Relaxed point defects in RbTiWO5F (Ima2)

Each is one defect in a periodic cell, named by the atoms that it adds and removes. Nearby atoms may have rearranged, and its site needn't be the most stable one. Unless it was free, the lattice is the bulk crystal's, which may come from another functional.

W in place of one O atom (F8O39Rb8Ti8W9, charge +5, atomic moments summing to 0.9 μB), loosely relaxed in r2SCAN:
72
Lattice="7.2438 0 -7.3702 7.2438 0 7.3702 7.2438 -10.1456 0" pbc="T T T"
W 10.648 -5.083 -6.745
F 8.953 -1.853 -6.568
F 12.876 -8.283 -6.478
O 11.159 -6.408 -5.208
O 10.307 -3.902 -5.208
Ti 12.495 -7.391 -4.758
Ti 8.977 -2.766 -4.765
O 10.408 -1.305 -4.468
W 16.749 -9.881 -4.267
O 11.695 -9.015 -4.181
O 7.899 -1.063 -4.201
O 15.312 -8.851 -3.657
Rb 8.903 -6.209 -3.168
W 10.862 -10.125 -2.921
F 12.653 -6.894 -2.856
Rb 12.525 -3.802 -2.857
F 8.966 -3.28 -2.874
O 5.486 -0.867 -2.804
W 7.12 -0.153 -2.582
W 11.244 -0.012 -2.396
O 3.153 -1.23 -1.554
O 11.387 -8.942 -1.549
O 13.971 -8.937 -1.474
O 10.497 -1.388 -1.54
O 7.857 -1.206 -1.386
O 18.493 -8.895 -1.158
Ti 12.542 -7.583 -0.987
Ti 9.096 -2.769 -0.97
O 13.952 -6.344 -0.558
O 10.371 -3.937 -0.569
O 14.877 -3.75 -0.584
O 11.231 -6.429 -0.479
O 6.808 -6.299 -0.481
O 7.653 -3.781 -0.479
Rb 8.974 -8.472 -0.018
W 14.3 -4.977 0.626
O 16.192 -5.726 0.733
O 12.572 -4.442 0.761
F 9.164 -1.877 0.796
Rb 16.196 -8.778 0.864
F 12.584 -8.326 0.856
O 8.958 -5.696 0.907
W 10.689 -5.194 0.916
O 5.333 -4.402 0.863
Rb 5.453 -1.317 0.892
W 7.057 -4.937 0.957
Rb 12.747 -1.369 1.056
O 13.943 -6.319 2.133
O 14.826 -3.801 2.133
O 11.24 -6.383 2.212
O 6.723 -6.277 2.238
O 10.404 -3.817 2.171
O 7.677 -3.727 2.196
Ti 9.142 -2.528 2.642
Ti 12.732 -7.485 2.652
O 13.986 -8.859 3.103
O 10.442 -1.253 3.143
O 7.818 -1.166 3.071
O 11.178 -8.899 3.376
W 14.568 -10.092 4.338
O 16.378 -9.391 4.398
O 5.551 -0.803 4.376
F 12.648 -6.874 4.529
Rb 8.891 -6.135 4.532
F 9.039 -3.185 4.488
Rb 12.551 -3.899 4.57
O 13.931 -8.863 5.715
O 7.764 -1.128 5.808
Ti 9.003 -2.359 6.302
Ti 12.851 -7.523 6.407
O 10.329 -3.794 6.789
O 11.344 -6.33 6.856

W in place of one Ti atom (F8O40Rb8Ti7W9, charge +2), loosely relaxed in r2SCAN:
72
Lattice="7.2438 0 -7.3702 7.2438 0 7.3702 7.2438 -10.1456 0" pbc="T T T"
W 10.854 -5.061 -6.627
F 12.698 -8.335 -6.49
F 9.054 -1.807 -6.48
O 11.334 -6.342 -5.156
O 10.409 -3.854 -5.149
Ti 12.69 -7.436 -4.713
Ti 9.049 -2.727 -4.71
O 11.337 -8.878 -4.16
O 14.034 -8.865 -4.16
O 7.716 -1.308 -4.193
O 10.402 -1.311 -4.197
Rb 9.053 -6.417 -3.138
Rb 12.65 -3.728 -3.042
W 7.255 -0.035 -2.996
W 10.866 -0.044 -3
W 10.901 -10.056 -2.861
O 16.303 -9.526 -2.844
F 12.684 -6.9 -2.801
F 9.053 -3.306 -2.809
O 5.431 -0.649 -2.836
O 14.033 -8.918 -1.463
O 18.568 -8.924 -1.463
O 3.164 -1.286 -1.484
O 7.702 -1.266 -1.486
O 10.414 -1.272 -1.49
O 11.326 -8.918 -1.436
Ti 9.056 -2.389 -1.065
Ti 12.776 -7.765 -1.014
O 11.3 -6.35 -0.538
O 14.003 -6.372 -0.474
O 6.807 -6.35 -0.546
O 14.957 -3.811 -0.481
O 7.727 -3.764 -0.423
O 10.383 -3.767 -0.426
Rb 16.299 -8.765 0.612
Rb 5.439 -1.363 0.569
Rb 12.669 -1.356 0.573
Rb 9.059 -8.809 0.688
W 7.225 -5.127 0.677
W 10.877 -5.125 0.682
W 14.488 -5.066 0.736
O 5.444 -4.438 0.85
F 12.659 -8.332 0.88
O 9.053 -5.687 0.913
O 16.296 -5.731 0.855
O 12.663 -4.435 0.852
F 9.057 -1.725 0.909
O 6.796 -6.284 2.221
O 11.31 -6.286 2.223
O 14.015 -6.338 2.214
O 14.945 -3.85 2.221
O 7.729 -3.711 2.216
O 10.375 -3.711 2.219
Ti 12.66 -7.436 2.659
W 9.051 -2.585 2.698
O 11.324 -8.868 3.207
O 14.021 -8.871 3.213
O 10.358 -1.301 3.249
O 7.762 -1.299 3.252
Rb 9.054 -6.521 4.278
Rb 12.695 -3.734 4.314
W 14.461 -10.04 4.518
F 9.053 -3.312 4.542
O 5.445 -0.649 4.531
O 16.302 -9.501 4.553
F 12.66 -6.897 4.57
O 14.03 -8.914 5.935
O 7.704 -1.283 5.887
Ti 12.564 -7.756 6.36
Ti 9.053 -2.359 6.384
O 11.346 -6.378 6.905
O 10.396 -3.814 6.888

W in place of one Ti atom (F8O40Rb8Ti7W9, charge +3, atomic moments summing to 0.8 μB), loosely relaxed in r2SCAN:
72
Lattice="7.2438 0 -7.3702 7.2438 0 7.3702 7.2438 -10.1456 0" pbc="T T T"
W 10.842 -5.056 -6.649
F 12.699 -8.33 -6.486
F 9.052 -1.802 -6.502
O 11.375 -6.305 -5.176
O 10.408 -3.842 -5.184
Ti 12.675 -7.469 -4.693
Ti 9.051 -2.709 -4.725
O 11.325 -8.856 -4.176
O 14.036 -8.858 -4.165
O 7.718 -1.303 -4.203
O 10.396 -1.305 -4.207
Rb 9.051 -6.388 -3.093
Rb 12.663 -3.706 -3.022
W 7.259 -0.031 -2.999
W 10.867 -0.042 -3.001
W 10.902 -10.053 -2.863
O 5.427 -0.636 -2.866
O 16.302 -9.537 -2.839
F 12.675 -6.906 -2.796
F 9.054 -3.3 -2.832
O 11.328 -8.918 -1.453
O 14.031 -8.932 -1.462
O 18.567 -8.936 -1.463
O 3.166 -1.28 -1.504
O 7.681 -1.289 -1.496
O 10.433 -1.293 -1.501
Ti 9.055 -2.382 -1.085
Ti 12.786 -7.766 -1.01
O 6.806 -6.374 -0.512
O 11.302 -6.375 -0.507
O 14.008 -6.371 -0.483
O 14.965 -3.816 -0.511
O 7.797 -3.809 -0.416
O 10.315 -3.81 -0.416
Rb 12.67 -1.285 0.65
Rb 9.06 -8.852 0.732
Rb 16.3 -8.798 0.674
W 7.231 -5.186 0.738
W 10.872 -5.185 0.739
W 14.504 -5.058 0.718
Rb 5.436 -1.287 0.651
O 5.463 -4.423 0.808
O 12.644 -4.422 0.811
F 12.655 -8.33 0.884
O 9.053 -5.74 0.93
O 16.296 -5.738 0.855
F 9.058 -1.723 0.89
O 6.795 -6.282 2.244
O 11.312 -6.283 2.246
O 13.974 -6.301 2.193
O 14.944 -3.84 2.187
O 7.739 -3.722 2.203
O 10.369 -3.723 2.205
Ti 12.673 -7.469 2.678
W 9.051 -2.572 2.683
O 11.321 -8.861 3.202
O 14.033 -8.85 3.196
O 7.756 -1.293 3.227
O 10.359 -1.296 3.227
Rb 12.684 -3.706 4.346
Rb 9.053 -6.505 4.384
W 14.466 -10.04 4.51
O 16.301 -9.505 4.535
F 9.054 -3.295 4.528
O 5.446 -0.636 4.5
F 12.67 -6.906 4.574
O 14.027 -8.915 5.917
O 7.699 -1.278 5.866
Ti 12.56 -7.764 6.361
Ti 9.052 -2.349 6.362
O 11.342 -6.375 6.891
O 10.385 -3.818 6.859

W in place of one Ti atom (F8O40Rb8Ti7W9, charge +1, atomic moments summing to 1 μB), loosely relaxed in r2SCAN:
72
Lattice="7.2438 0 -7.3702 7.2438 0 7.3702 7.2438 -10.1456 0" pbc="T T T"
W 10.858 -5.066 -6.636
F 12.704 -8.341 -6.487
F 9.052 -1.805 -6.481
O 10.408 -3.842 -5.151
O 11.328 -6.325 -5.148
Ti 12.662 -7.452 -4.696
Ti 9.052 -2.718 -4.712
O 14.038 -8.859 -4.151
O 11.355 -8.84 -4.155
O 7.723 -1.297 -4.183
O 10.396 -1.298 -4.187
Rb 9.053 -6.418 -3.134
Rb 12.65 -3.75 -3.079
W 7.259 -0.025 -2.978
W 10.865 -0.036 -2.977
W 10.892 -10.093 -2.894
O 16.303 -9.513 -2.824
F 12.72 -6.864 -2.794
F 9.059 -3.308 -2.815
O 5.433 -0.648 -2.836
O 14.031 -8.923 -1.452
O 18.577 -8.926 -1.45
O 3.162 -1.264 -1.468
O 7.699 -1.277 -1.488
O 10.41 -1.278 -1.49
O 11.325 -8.901 -1.449
Ti 12.739 -7.776 -1.017
Ti 9.049 -2.41 -1.049
O 14.005 -6.375 -0.46
O 18.587 -6.379 -0.46
O 6.792 -6.34 -0.522
O 11.315 -6.343 -0.523
O 14.953 -3.798 -0.474
O 7.73 -3.785 -0.447
O 10.384 -3.779 -0.436
Rb 9.06 -8.817 0.636
Rb 16.304 -8.779 0.59
Rb 5.458 -1.372 0.556
Rb 12.653 -1.368 0.554
W 7.225 -5.112 0.718
W 10.878 -5.118 0.708
W 14.486 -5.068 0.732
O 5.431 -4.428 0.843
F 12.649 -8.339 0.885
O 9.056 -5.688 0.919
O 16.295 -5.729 0.857
O 12.672 -4.428 0.855
F 9.052 -1.733 0.879
O 6.791 -6.294 2.214
O 11.316 -6.291 2.221
O 14.02 -6.328 2.226
O 14.946 -3.843 2.225
O 7.659 -3.729 2.221
O 10.432 -3.719 2.229
Ti 12.681 -7.449 2.672
W 9.052 -2.624 2.688
O 11.32 -8.862 3.222
O 14.006 -8.847 3.216
O 7.75 -1.281 3.247
O 10.369 -1.28 3.249
Rb 9.042 -6.497 4.241
Rb 12.714 -3.753 4.3
W 14.475 -10.076 4.486
O 16.302 -9.488 4.546
O 5.444 -0.648 4.535
F 12.643 -6.874 4.576
F 9.031 -3.384 4.554
O 14.034 -8.901 5.921
O 7.704 -1.26 5.9
Ti 12.607 -7.765 6.362
Ti 9.055 -2.366 6.365
O 10.392 -3.803 6.889

O in place of one F atom (F15O81Rb16Ti16W16, charge -1), loosely relaxed in r2SCAN:
144
Lattice="7.2438 -10.1456 7.3702 7.2438 -10.1456 -7.3702 7.2438 10.1456 7.3702" pbc="T T T"
Ti 5.435 -7.434 -4.704
O 10.392 -11.439 -4.145
O 6.77 -8.87 -4.15
Rb 9.053 -6.355 -3.161
W 10.867 -10.152 -2.959
O 9.055 -9.499 -2.818
F 5.442 -6.871 -2.792
O 10.409 -11.396 -1.446
O 6.791 -8.907 -1.45
O 11.321 -8.908 -1.447
Ti 9.056 -2.467 -1.176
Ti 9.053 -12.505 -1.008
Ti 12.677 -7.796 -1.013
Ti 1.809 -2.359 -1.01
O 14.004 -16.513 -0.467
O 10.387 -13.938 -0.464
O 6.77 -6.366 -0.458
O 11.341 -6.366 -0.46
O 14.015 -6.363 -0.465
O 3.146 -3.795 -0.458
O 7.702 -3.789 -0.442
O 10.411 -3.788 -0.441
Rb 12.705 -11.51 0.548
Rb 9.055 -8.791 0.528
Rb 5.485 -1.372 0.503
Rb 12.624 -1.373 0.503
W 14.497 -15.21 0.711
W 7.246 -5.082 0.74
W 10.869 -5.083 0.738
W 14.49 -5.084 0.728
O 12.672 -14.573 0.851
F 9.054 -11.946 0.9
F 12.683 -8.361 0.896
O 9.057 -5.735 0.868
O 5.43 -4.429 0.875
O 12.682 -4.43 0.877
F 1.811 -1.801 0.901
F 9.058 -1.832 0.881
O 14.032 -16.486 2.213
O 10.412 -13.981 2.236
O 14.934 -14.005 2.2
O 6.782 -6.332 2.236
O 11.327 -6.332 2.238
O 14.038 -6.327 2.237
O 3.167 -3.837 2.24
O 14.946 -3.838 2.242
O 7.7 -3.846 2.251
O 10.415 -3.845 2.25
Ti 9.059 -2.71 2.631
Ti 5.419 -7.447 2.678
Ti 12.689 -7.447 2.68
Ti 16.301 -2.728 2.674
Ti 5.426 2.713 2.667
Ti 16.294 -12.914 2.784
O 10.39 -11.44 3.221
O 14.942 -11.422 3.17
O 6.78 -8.866 3.215
O 11.33 -8.867 3.216
O 14.002 -8.862 3.232
O 7.712 -1.283 3.203
O 10.4 -1.284 3.208
O 14.961 -1.294 3.222
O 4.093 1.276 3.221
O 6.767 1.282 3.224
O 11.34 1.282 3.224
Rb 12.732 -13.869 4.209
Rb 16.299 -6.458 4.223
Rb 9.055 -6.409 4.229
Rb 5.452 -3.731 4.225
Rb 12.661 -3.732 4.224
Rb 9.053 3.705 4.202
W 10.869 -10.153 4.407
W 14.5 -10.179 4.41
W 18.098 -10.18 4.407
W 7.248 -0.011 4.405
W 10.865 -0.01 4.408
W 14.489 -0.007 4.409
O 12.672 -10.809 4.546
O 16.3 -9.493 4.519
O 9.055 0.647 4.544
O 16.299 -13.425 4.554
O 9.055 -9.503 4.556
F 5.439 -6.866 4.581
F 12.671 -6.867 4.583
F 9.056 -3.25 4.564
F 16.298 -3.283 4.586
O 5.433 -0.661 4.552
O 12.678 -0.661 4.552
F 5.425 3.274 4.58
O 10.41 -11.4 5.922
O 14.942 -11.382 5.893
O 17.66 -11.384 5.888
O 6.789 -8.912 5.917
O 11.321 -8.913 5.92
O 14.031 -8.898 5.909
O 18.567 -8.898 5.907
O 7.698 -1.242 5.915
O 10.411 -1.242 5.917
O 14.94 -1.25 5.925
O 6.788 1.243 5.917
O 11.325 1.243 5.919
Ti 12.677 -7.798 6.357
Ti 19.921 -7.799 6.355
Ti 9.054 -2.356 6.367
Ti 12.682 2.351 6.356
O 11.349 -6.368 6.905
O 14.022 -6.365 6.902
O 18.573 -6.365 6.897
O 7.709 -3.802 6.86
O 10.4 -3.803 6.859
O 14.963 -3.793 6.906
O 11.339 3.784 6.9
O 7.718 6.351 6.912
Rb 16.301 -8.884 7.871
Rb 9.056 -8.785 7.897
Rb 12.646 -1.363 7.921
Rb 9.057 1.292 7.935
W 10.857 -5.062 8.082
W 14.488 -5.082 8.093
W 18.111 -5.083 8.09
W 10.868 5.062 8.095
O 9.054 -5.739 8.198
O 16.299 -5.734 8.239
O 12.681 -4.425 8.223
F 9.052 -1.819 8.243
O 9.056 4.407 8.24
F 12.685 -8.368 8.267
F 19.909 -8.368 8.265
F 12.671 1.785 8.264
O 11.317 -6.339 9.587
O 14.027 -6.322 9.603
O 18.566 -6.322 9.603
O 10.416 -3.858 9.567
O 14.943 -3.836 9.609
O 11.315 3.82 9.607
Ti 16.3 -2.731 10.046
O 10.41 -1.275 10.537
O 14.964 -1.294 10.588
O 11.352 1.283 10.599
Rb 12.62 -3.723 11.576
W 14.485 -0.007 11.775
O 12.683 -0.663 11.912
F 16.298 -3.288 11.957
O 14.941 -1.254 13.292
